Relaxed surfaces of ONa4Pt2 (I4/mmm)

Miller indices refer to the conventional cell with roughly a = 3.9 Å, c = 14.7 Å. A slab's termination, or an adsorbate's site, needn't be the most stable one. Unless it was free, the lattice is the bulk crystal's, which may come from another functional.

A (001) slab (16 Na, 4 O and 8 Pt atoms), relaxed in r2SCAN with the first 14 atoms held:
28
Lattice="5.4666 0 0 0 5.4666 0 0 0 29.6492" pbc="T T F"
Pt 2.733 0 12.48
Pt 0 2.733 12.48
Pt 0 0 12.604
Pt 2.733 2.733 12.604
Na 1.367 1.367 14.825
Na 4.1 1.367 14.825
Na 1.367 4.1 14.825
Na 4.1 4.1 14.825
O 2.733 0 16.25
O 0 2.733 16.25
Na 1.367 1.367 17.675
Na 4.1 1.367 17.675
Na 1.367 4.1 17.675
Na 4.1 4.1 17.675
Na 4.1 1.367 7.687
Na 1.367 4.1 7.687
O 0 0 8.876
O 2.733 2.733 8.876
Na 1.367 1.367 9.989
Na 4.1 4.1 9.989
Na 4.1 1.367 10.36
Na 1.367 4.1 10.36
Pt 5.108 0.358 20.017
Pt 3.092 2.375 20.017
Pt 0.362 3.095 20.059
Pt 2.371 5.105 20.059
Na 1.367 1.367 22.098
Na 4.1 4.1 22.098

A (001) slab (8 Na, 2 O and 4 Pt atoms), relaxed in r2SCAN with the first 5 atoms held:
14
Lattice="3.8655 0 0 0 3.8655 0 0 0 27.4289" pbc="T T F"
O 0 0 11.179
Na 1.933 0 12.604
Na 0 1.933 12.604
Pt 1.933 1.933 14.825
Pt 0 0 14.949
Pt 0 0 7.326
Pt 1.933 1.933 7.565
Na 1.933 0 9.718
Na 0 1.933 9.718
Na 1.933 0 17.126
Na 0 1.933 17.126
O 1.933 1.933 18.669
Na 1.933 0 19.943
Na 0 1.933 19.943

A (103) slab (32 Na, 8 O and 16 Pt atoms), relaxed in r2SCAN with the first 22 atoms held:
56
Lattice="7.731 0 0 -1.9327 9.4125 0 0 0 26.9999" pbc="T T F"
O 0 9.3 11.333
O 3.865 9.3 11.333
Na 0 6.987 11.977
Na 3.865 6.987 11.977
Pt 0 3.95 12.056
Pt 3.865 3.95 12.056
Na 0 1.01 12.211
Na 3.865 1.01 12.211
Na 1.933 5.797 13.5
Na 5.798 5.797 13.5
Pt 1.933 2.857 13.655
Pt 5.798 2.857 13.655
Na 0 9.232 13.733
Na 3.865 9.232 13.733
O 0 6.919 14.378
O 3.865 6.919 14.378
Na 0 4.606 15.022
Na 3.865 4.606 15.022
Pt 0 1.569 15.101
Pt 3.865 1.569 15.101
Na 1.933 8.042 15.256
Na 5.798 8.042 15.256
Na 7.264 1.224 6.703
Na 1.598 4.257 6.92
Na 0.159 9.143 7.305
O 1.514 1.982 7.455
Na 5.632 4.242 7.519
Na 3.593 2.408 8.062
O 5.783 2.043 8.154
Pt 2.272 6.651 8.163
Pt 4.902 6.764 8.239
Pt -0.324 6.489 8.353
Na 0.012 2.943 8.839
Na 3.74 9.312 8.833
Pt 3.624 5.112 9.769
Pt 1.107 5.25 10.12
Na 5.998 8.422 10.231
Na 1.705 8.312 10.304
Pt 6.109 5.24 10.434
Na 5.645 2.321 10.501
Na 2.003 2.257 10.639
Pt 5.78 0.59 16.609
Na 1.934 3.406 16.588
Na 5.803 3.47 16.568
Pt 1.964 0.484 16.71
Na 3.87 6.779 16.827
Na 0.009 6.826 16.868
O 3.875 4.539 17.485
O -0.002 4.551 17.489
Pt 5.722 8.8 17.915
Pt 2.037 8.737 17.967
Na 3.894 2.243 18.225
Na -0.02 2.262 18.215
Na 1.945 5.402 18.584
Na 5.796 5.418 18.591
Na -0.004 8.914 19.839

A (101) slab (16 Na, 4 O and 8 Pt atoms), relaxed in r2SCAN:
28
Lattice="3.8655 0 0 -1.9327 7.6623 0 0 0 29.0631" pbc="T T F"
Na 0 1.802 7.356
Na 0 6.196 7.996
Pt 1.933 3.781 8.282
O 1.933 7.616 8.856
Na 1.933 1.134 9.263
Pt 0 3.531 9.983
Na 1.933 5.825 10.277
Na 0 0.84 11.144
Pt 1.933 3.014 11.736
Na 0 5.348 12.242
O 1.933 6.692 12.652
Na 1.933 0.397 13.039
Pt 0 2.691 13.594
Na 1.933 4.835 14.148
Na 1.933 7.565 14.916
Pt 1.933 2.046 15.469
Na 0 4.34 16.024
O 1.933 5.707 16.411
Na 0 7.052 16.821
Pt 0 1.723 17.327
Na 1.933 3.897 17.919
Na 1.933 6.575 18.786
Pt 1.933 1.206 19.08
Na 0 3.603 19.8
O 1.933 4.784 20.207
Pt 0 0.956 20.781
Na 0 6.203 21.067
Na 1.933 2.936 21.707

A (110) slab (16 Na, 4 O and 8 Pt atoms), relaxed in r2SCAN:
28
Lattice="5.4666 0 0 -2.7333 7.4146 0 0 0 25.7532" pbc="T T F"
Na 0.579 1.794 7.543
Na 3.312 5.621 7.543
O 0.187 0 8.878
Pt 2.186 3.634 9.262
Pt -0.547 3.78 9.262
Na 3.981 1.291 9.727
Na 1.248 6.123 9.727
Na 1.374 1.272 10.3
Na -1.359 6.143 10.3
O 2.976 0 11.514
Pt 0.724 3.687 11.554
Pt 3.457 3.728 11.554
Na 4.61 1.398 12.676
Na 1.877 6.016 12.676
Na 1.877 1.398 13.078
Na -0.857 6.016 13.078
O 0.243 0 14.239
Pt 0.724 3.728 14.199
Pt 3.457 3.687 14.199
Na 4.108 1.272 15.453
Na 1.374 6.143 15.453
Na 1.248 1.291 16.026
Na -1.486 6.123 16.026
Pt -0.547 3.634 16.491
Pt 2.186 3.78 16.491
O 2.921 0 16.875
Na 3.312 1.794 18.21
Na 0.579 5.621 18.21
